Relaxed structures from a DFT study of Fe on Ga's site at the intrinsic stacking fault on (111) in GaN (F-43m)

They can include metastable forms and reference structures, such as a clean host or a free molecule. Learned potentials proposed many of the starting structures, and made any amorphous part.

A guest at one site (FeGa95N96, net moment 5 μB), relaxed in r2SCAN:
192
Lattice="9.543 -5.5097 0 0 11.0193 0 0 0 20.7713" pbc="T T T"
Ga 4.772 -2.754 0.001
Ga 7.952 -2.751 0.002
Fe 0 0.001 0.001
Ga 3.184 0 0.002
Ga 6.362 0.001 0.002
Ga 1.591 2.759 0.002
Ga 4.771 2.756 0.001
Ga 7.95 2.754 0.002
Ga 0 5.512 0.001
Ga 3.181 5.511 0.002
Ga 6.359 5.51 0.002
Ga 1.593 8.264 0.002
N 4.772 -2.754 1.951
N 7.952 -2.753 1.951
N 0 0.001 1.968
N 3.182 0.001 1.951
N 6.362 0.001 1.952
N 1.591 2.757 1.951
N 4.771 2.756 1.951
N 7.952 2.755 1.951
N 0 5.511 1.951
N 3.181 5.511 1.952
N 6.361 5.511 1.951
N 1.591 8.265 1.951
Ga 6.362 -3.672 2.598
Ga 1.593 -0.918 2.6
Ga 4.772 -0.918 2.599
Ga 7.953 -0.916 2.599
Ga 0 1.841 2.6
Ga 3.181 1.838 2.598
Ga 6.361 1.838 2.599
Ga 1.59 4.593 2.599
Ga 4.771 4.592 2.599
Ga 7.95 4.591 2.6
Ga 0 7.348 2.598
Ga 3.182 7.347 2.599
N 6.362 -3.672 4.548
N 4.772 -0.917 4.548
N 7.953 -0.917 4.548
N 3.181 1.838 4.548
N 6.361 1.838 4.548
N 1.59 4.593 4.548
N 4.771 4.592 4.548
N 0 7.348 4.548
N 3.181 7.347 4.548
N 1.592 -0.918 4.551
N 0 1.84 4.551
N 7.95 4.591 4.551
Ga 7.953 -4.59 5.195
Ga 3.182 -1.836 5.197
Ga 6.362 -1.836 5.195
Ga 1.59 0.919 5.195
Ga 4.771 0.919 5.195
Ga 7.952 0.92 5.195
Ga 0 3.676 5.197
Ga 3.18 3.674 5.196
Ga 6.361 3.673 5.197
Ga 1.591 6.43 5.195
Ga 4.772 6.429 5.195
Ga 0 9.184 5.195
N 7.952 -4.59 7.145
N 3.182 -1.836 7.146
N 6.362 -1.835 7.145
N 1.59 0.919 7.145
N 4.771 0.919 7.145
N 7.952 0.92 7.145
N 0 3.675 7.146
N 3.181 3.674 7.145
N 6.361 3.674 7.146
N 1.591 6.429 7.145
N 4.772 6.429 7.145
N 0 9.184 7.145
Ga 4.772 -2.754 7.794
Ga 7.953 -2.754 7.794
Ga 0 0.001 7.794
Ga 3.181 0.001 7.794
Ga 6.362 0.001 7.794
Ga 1.59 2.756 7.794
Ga 4.771 2.756 7.794
Ga 7.952 2.756 7.794
Ga 0 5.511 7.794
Ga 3.181 5.511 7.794
Ga 6.362 5.511 7.794
Ga 1.59 8.266 7.794
N 4.772 -2.754 9.741
N 7.952 -2.754 9.741
N 0 0.001 9.741
N 3.181 0.001 9.741
N 6.362 0.001 9.741
N 1.59 2.756 9.741
N 4.771 2.756 9.741
N 7.952 2.756 9.741
N 0 5.511 9.741
N 3.181 5.511 9.741
N 6.362 5.511 9.741
N 1.59 8.266 9.741
Ga 7.952 -4.59 10.388
Ga 3.181 -1.835 10.387
Ga 6.362 -1.835 10.388
Ga 1.59 0.919 10.388
Ga 4.771 0.919 10.388
Ga 7.952 0.92 10.388
Ga 0 3.674 10.387
Ga 3.181 3.674 10.388
Ga 6.362 3.674 10.387
Ga 1.591 6.429 10.388
Ga 4.771 6.429 10.388
Ga 0 9.184 10.387
N 7.952 -4.59 12.335
N 3.181 -1.835 12.335
N 6.362 -1.835 12.336
N 1.59 0.919 12.335
N 4.771 0.919 12.336
N 7.952 0.919 12.336
N 0 3.674 12.335
N 3.181 3.674 12.336
N 6.362 3.674 12.335
N 1.59 6.429 12.336
N 4.771 6.429 12.336
N 0 9.184 12.335
Ga 4.771 -2.753 12.98
Ga 7.952 -2.754 12.98
Ga 0 0.001 12.98
Ga 3.181 0.001 12.98
Ga 6.362 0.001 12.981
Ga 1.59 2.756 12.98
Ga 4.772 2.756 12.98
Ga 7.952 2.756 12.98
Ga 0 5.51 12.98
Ga 3.181 5.511 12.981
Ga 6.362 5.511 12.98
Ga 1.59 8.266 12.98
N 4.771 -2.753 14.929
N 7.952 -2.754 14.93
N 0 0.001 14.93
N 3.181 0.001 14.93
N 6.362 0.001 14.93
N 1.59 2.756 14.93
N 4.772 2.756 14.93
N 7.952 2.756 14.93
N 0 5.51 14.93
N 3.181 5.511 14.93
N 6.362 5.511 14.93
N 1.59 8.266 14.93
Ga 6.361 -3.672 15.576
Ga 1.591 -0.917 15.577
Ga 4.771 -0.917 15.578
Ga 7.952 -0.917 15.578
Ga 0 1.838 15.577
Ga 3.182 1.838 15.576
Ga 6.362 1.838 15.578
Ga 1.59 4.592 15.578
Ga 4.772 4.593 15.578
Ga 7.952 4.592 15.577
Ga 0 7.347 15.576
Ga 3.181 7.347 15.578
N 6.36 -3.671 17.525
N 1.591 -0.917 17.526
N 4.771 -0.917 17.528
N 7.952 -0.917 17.528
N 0 1.838 17.526
N 3.183 1.839 17.525
N 6.362 1.838 17.528
N 1.591 4.592 17.528
N 4.772 4.593 17.528
N 7.952 4.592 17.526
N 0 7.345 17.525
N 3.181 7.347 17.527
Ga 7.952 -4.59 18.172
Ga 3.181 -1.835 18.175
Ga 6.362 -1.835 18.175
Ga 1.591 0.92 18.171
Ga 4.771 0.92 18.175
Ga 7.953 0.919 18.175
Ga 0 3.674 18.175
Ga 3.181 3.674 18.175
Ga 6.362 3.674 18.175
Ga 1.59 6.429 18.175
Ga 4.771 6.429 18.175
Ga 0 9.183 18.171
N 7.939 -4.583 20.119
N 3.181 -1.836 20.125
N 6.36 -1.833 20.125
N 1.603 0.927 20.119
N 4.774 0.92 20.125
N 7.951 0.917 20.125
N 0 3.675 20.125
N 3.182 3.676 20.125
N 6.361 3.674 20.125
N 1.591 6.427 20.125
N 4.769 6.429 20.125
N 0 9.169 20.119
